Relaxed structures: P-6m2 WC(11-20) on P-3m1 Ag2BaS2(0001)

7 cells of WC(11-20) on 6 of Ag2BaS2(0001), with [1-10-2] along [1-100]; the film is strained by +0.6% and −1.9% in the plane and +0.4% along its normal. The learned potential PET-MAD placed the film on the substrate, for up to three pairs of terminations. DFT then relaxed up to 6 Å on each side of the interface, with the rest of the substrate held and the rest of the film rigid, and the same atoms of each slab alone.

The interface (48 Ag, 24 Ba, 56 C, 48 S and 56 W atoms), relaxed in r2SCAN+rVV10:
232
Lattice="0 7.5389 0 -13.0578 0 0 0 0 51.84" pbc="T T F"
Ag -10.88 1.256 6.553
Ag -6.527 1.256 6.553
Ag -2.175 1.256 6.553
Ag -13.056 5.025 6.553
Ag -8.704 5.025 6.553
Ag -4.351 5.025 6.553
S -13.056 2.513 7.026
S -8.704 2.513 7.026
S -4.351 2.513 7.026
S -10.88 6.282 7.026
S -6.527 6.282 7.026
S -2.175 6.282 7.026
Ba -13.056 0 8.954
Ba -8.703 0 8.954
Ba -4.35 0 8.954
Ba -10.879 3.77 8.954
Ba -6.527 3.77 8.954
Ba -2.174 3.77 8.954
S -10.879 1.255 10.797
S -6.526 1.255 10.797
S -2.174 1.255 10.797
S -13.055 5.025 10.797
S -8.703 5.025 10.797
S -4.35 5.025 10.797
Ag -8.705 2.513 11.682
Ag -4.353 2.513 11.682
Ag 0 2.513 11.682
Ag -10.882 6.282 11.682
Ag -6.529 6.282 11.682
Ag -2.176 6.282 11.682
Ag -10.882 1.256 13.462
Ag -6.529 1.256 13.462
Ag -2.176 1.256 13.462
Ag -8.705 5.026 13.462
Ag -4.353 5.026 13.462
Ag 0 5.026 13.462
S -8.705 2.513 14.33
S -4.353 2.513 14.33
S 0 2.513 14.33
S -10.882 6.282 14.33
S -6.529 6.282 14.33
S -2.176 6.282 14.33
Ba -8.705 0 16.173
Ba -4.353 0 16.173
Ba 0 0 16.173
Ba -10.882 3.77 16.173
Ba -6.529 3.77 16.173
Ba -2.176 3.77 16.173
S -10.882 1.256 18.016
S -6.529 1.256 18.016
S -2.176 1.256 18.016
S -8.705 5.026 18.016
S -4.353 5.026 18.016
S 0 5.026 18.016
Ag -8.705 2.513 18.884
Ag -4.353 2.513 18.884
Ag 0 2.513 18.884
Ag -10.882 6.282 18.884
Ag -6.529 6.282 18.884
Ag -2.176 6.282 18.884
Ag -10.882 1.256 20.665
Ag -6.529 1.256 20.665
Ag -2.176 1.256 20.665
Ag -8.705 5.026 20.665
Ag -4.353 5.026 20.665
Ag 0 5.026 20.665
S -8.705 2.513 21.533
S -4.353 2.513 21.533
S 0 2.513 21.533
S -10.882 6.282 21.533
S -6.529 6.282 21.533
S -2.176 6.282 21.533
Ba -8.705 0 23.376
Ba -4.353 0 23.376
Ba 0 0 23.376
Ba -10.882 3.77 23.376
Ba -6.529 3.77 23.376
Ba -2.176 3.77 23.376
S -10.882 1.256 25.219
S -6.529 1.256 25.219
S -2.176 1.256 25.219
S -8.705 5.026 25.219
S -4.353 5.026 25.219
S 0 5.026 25.219
Ag -8.705 2.513 26.087
Ag -4.353 2.513 26.087
Ag 0 2.513 26.087
Ag -10.882 6.282 26.087
Ag -6.529 6.282 26.087
Ag -2.176 6.282 26.087
Ag -10.882 1.256 27.867
Ag -6.529 1.256 27.867
Ag -2.176 1.256 27.867
Ag -8.705 5.026 27.867
Ag -4.353 5.026 27.867
Ag 0 5.026 27.867
S -0.018 2.573 28.647
S -4.429 2.496 28.749
S -10.768 6.288 28.736
S -2.25 6.368 28.669
S -8.624 2.408 28.848
S -6.574 6.203 28.898
Ba -13.021 0.022 30.31
Ba -10.866 3.723 30.409
Ba -2.265 3.904 30.4
Ba -4.418 0.002 30.697
Ba -6.411 3.71 30.891
Ba -8.723 7.49 30.933
S -2.104 1.333 31.898
S -0.012 5.087 31.93
S -8.823 4.786 32.443
S -4.069 5.251 32.831
S -11.227 0.763 32.896
Ag -0.289 2.769 32.868
S -6.356 1.243 33.045
Ag -9.269 2.523 33.647
Ag -3.26 2.815 33.623
Ag -6.373 6.255 33.589
Ag -0.956 7.329 33.587
Ag -11.216 4.878 33.664
W -3.05 5.941 35.132
W -4.885 0.636 35.178
W -12.283 1.737 35.191
W -6.747 2.779 35.183
W -8.636 4.928 35.162
W -10.437 7.117 35.203
C -2.86 0.448 35.283
C -4.661 2.689 35.311
C -12.101 3.793 35.344
W -1.11 3.883 35.265
C -6.554 4.808 35.275
C -0.986 5.926 35.283
C -8.426 6.984 35.282
C -10.199 1.661 35.391
C -12.04 0.083 36.6
W -1.173 0.065 36.57
W -8.614 1.137 36.627
C -6.449 1.142 36.588
W -3.034 2.206 36.581
C -0.825 2.213 36.586
W -10.475 3.32 36.646
C -8.287 3.313 36.626
W -4.911 4.368 36.614
C -2.734 4.375 36.62
W -12.343 5.471 36.615
C -10.163 5.481 36.623
W -6.775 6.511 36.578
C -4.595 6.526 36.58
W -4.892 0.603 38.062
C -2.711 0.609 38.054
W -12.353 1.685 38.078
C -10.17 1.698 38.095
W -6.754 2.76 38.079
C -4.575 2.762 38.068
W -1.161 3.843 38.082
C -12.038 3.854 38.083
W -8.616 4.922 38.093
C -6.44 4.922 38.07
W -3.032 5.989 38.068
C -0.848 6.003 38.066
W -10.484 7.077 38.086
C -8.304 7.075 38.077
C -12.043 0.077 39.54
W -1.161 0.073 39.518
C -6.437 1.15 39.536
W -8.614 1.151 39.533
W -3.022 2.223 39.519
C -0.846 2.228 39.533
W -10.484 3.308 39.535
C -8.302 3.308 39.541
W -4.887 4.381 39.524
C -2.711 4.383 39.535
W -12.351 5.463 39.53
C -10.172 5.466 39.539
W -6.751 6.536 39.524
C -4.574 6.541 39.528
W -4.887 0.612 40.992
C -2.706 0.62 40.988
W -12.348 1.689 40.992
C -10.168 1.697 40.988
W -6.752 2.766 40.992
C -4.572 2.774 40.988
W -1.156 3.843 40.992
C -12.033 3.851 40.988
W -8.617 4.92 40.992
C -6.437 4.928 40.988
W -3.021 5.997 40.992
C -0.841 6.005 40.988
W -10.483 7.074 40.992
C -8.302 7.082 40.988
C -12.034 0.081 42.444
W -1.163 0.069 42.441
W -8.624 1.146 42.441
C -6.438 1.157 42.444
W -3.028 2.223 42.441
C -0.842 2.235 42.444
W -10.489 3.3 42.441
C -8.303 3.312 42.444
W -4.893 4.377 42.441
C -2.707 4.388 42.444
W -12.355 5.454 42.441
C -10.169 5.465 42.444
W -6.759 6.531 42.441
C -4.573 6.543 42.444
W -4.891 0.609 43.946
C -2.712 0.614 43.916
W -12.353 1.686 43.946
C -10.174 1.691 43.916
W -6.756 2.763 43.946
C -4.578 2.768 43.916
C -12.039 3.845 43.916
W -1.16 3.84 43.946
W -8.622 4.917 43.946
C -6.443 4.922 43.916
W -3.026 5.994 43.946
C -0.847 5.999 43.916
W -10.487 7.071 43.946
C -8.309 7.076 43.916
C -12.124 0.003 45.224
C -6.528 1.08 45.224
C -0.932 2.157 45.224
C -8.393 3.234 45.224
C -2.797 4.311 45.224
C -10.259 5.388 45.224
C -4.662 6.465 45.224
W -1.094 0.129 45.262
W -8.556 1.206 45.262
W -2.96 2.283 45.262
W -10.421 3.36 45.262
W -4.825 4.437 45.262
W -12.287 5.514 45.262
W -6.69 6.591 45.262

The strained slab of P-6m2 WC(11-20) alone (56 C and 56 W atoms), relaxed in r2SCAN+rVV10:
112
Lattice="0 7.5389 0 -13.0578 0 0 0 0 23.04" pbc="T T F"
W -4.834 0.674 6.509
W -12.295 1.752 6.509
W -6.699 2.829 6.509
W -1.103 3.905 6.509
W -8.565 4.982 6.509
W -2.968 6.059 6.509
W -10.43 7.136 6.509
C -2.806 0.546 6.556
C -10.267 1.623 6.556
C -4.671 2.7 6.556
C -12.133 3.776 6.556
C -6.536 4.854 6.556
C -0.94 5.931 6.556
C -8.402 7.008 6.556
C -12.051 0.075 7.871
W -1.164 0.081 7.871
W -8.626 1.157 7.871
C -6.455 1.152 7.871
W -3.03 2.234 7.871
C -0.858 2.229 7.871
W -10.491 3.311 7.871
C -8.32 3.306 7.871
W -4.895 4.388 7.871
C -2.724 4.383 7.871
W -12.357 5.465 7.871
C -10.185 5.46 7.871
W -6.761 6.542 7.871
C -4.589 6.537 7.871
W -4.892 0.621 9.343
C -2.711 0.626 9.342
W -12.353 1.698 9.343
C -10.173 1.703 9.342
W -6.757 2.775 9.343
C -4.577 2.78 9.342
C -12.038 3.857 9.342
W -1.161 3.852 9.343
W -8.622 4.929 9.343
C -6.442 4.934 9.342
W -3.026 6.006 9.343
C -0.846 6.011 9.342
W -10.488 7.083 9.343
C -8.308 7.088 9.342
C -12.037 0.088 10.801
W -1.157 0.085 10.792
W -8.619 1.162 10.792
C -6.441 1.165 10.801
W -3.023 2.239 10.792
C -0.845 2.242 10.801
W -10.485 3.316 10.792
C -8.307 3.319 10.801
W -4.888 4.393 10.792
C -2.711 4.396 10.801
W -12.35 5.47 10.792
C -10.172 5.473 10.801
W -6.754 6.547 10.792
C -4.576 6.55 10.801
W -4.889 0.623 12.256
C -2.708 0.63 12.252
W -12.35 1.7 12.256
C -10.17 1.707 12.252
W -6.754 2.776 12.256
C -4.574 2.784 12.252
C -12.035 3.861 12.252
W -1.158 3.853 12.256
W -8.62 4.931 12.256
C -6.439 4.938 12.252
W -3.023 6.008 12.256
C -0.843 6.015 12.252
W -10.485 7.085 12.256
C -8.304 7.092 12.252
C -12.036 0.091 13.708
W -1.165 0.079 13.706
W -8.626 1.156 13.706
C -6.44 1.168 13.708
W -3.03 2.233 13.706
C -0.844 2.245 13.708
W -10.492 3.31 13.706
C -8.306 3.322 13.708
W -4.895 4.387 13.706
C -2.709 4.399 13.708
W -12.357 5.464 13.706
C -10.171 5.476 13.708
W -6.761 6.541 13.706
C -4.575 6.553 13.708
W -4.893 0.619 15.21
C -2.714 0.624 15.181
W -12.355 1.696 15.21
C -10.176 1.701 15.181
W -6.759 2.773 15.21
C -4.58 2.778 15.181
C -12.041 3.855 15.181
W -1.162 3.85 15.21
W -8.624 4.927 15.21
C -6.445 4.932 15.181
W -3.028 6.004 15.21
C -0.849 6.009 15.181
W -10.489 7.081 15.21
C -8.31 7.086 15.181
C -12.126 0.013 16.488
W -1.096 0.139 16.527
C -6.53 1.09 16.488
W -8.558 1.216 16.527
C -0.934 2.167 16.488
W -2.962 2.293 16.527
C -8.395 3.244 16.488
W -10.423 3.37 16.527
C -2.799 4.321 16.488
W -4.827 4.447 16.527
C -10.261 5.398 16.488
W -12.289 5.524 16.527
C -4.665 6.475 16.488
W -6.692 6.601 16.527
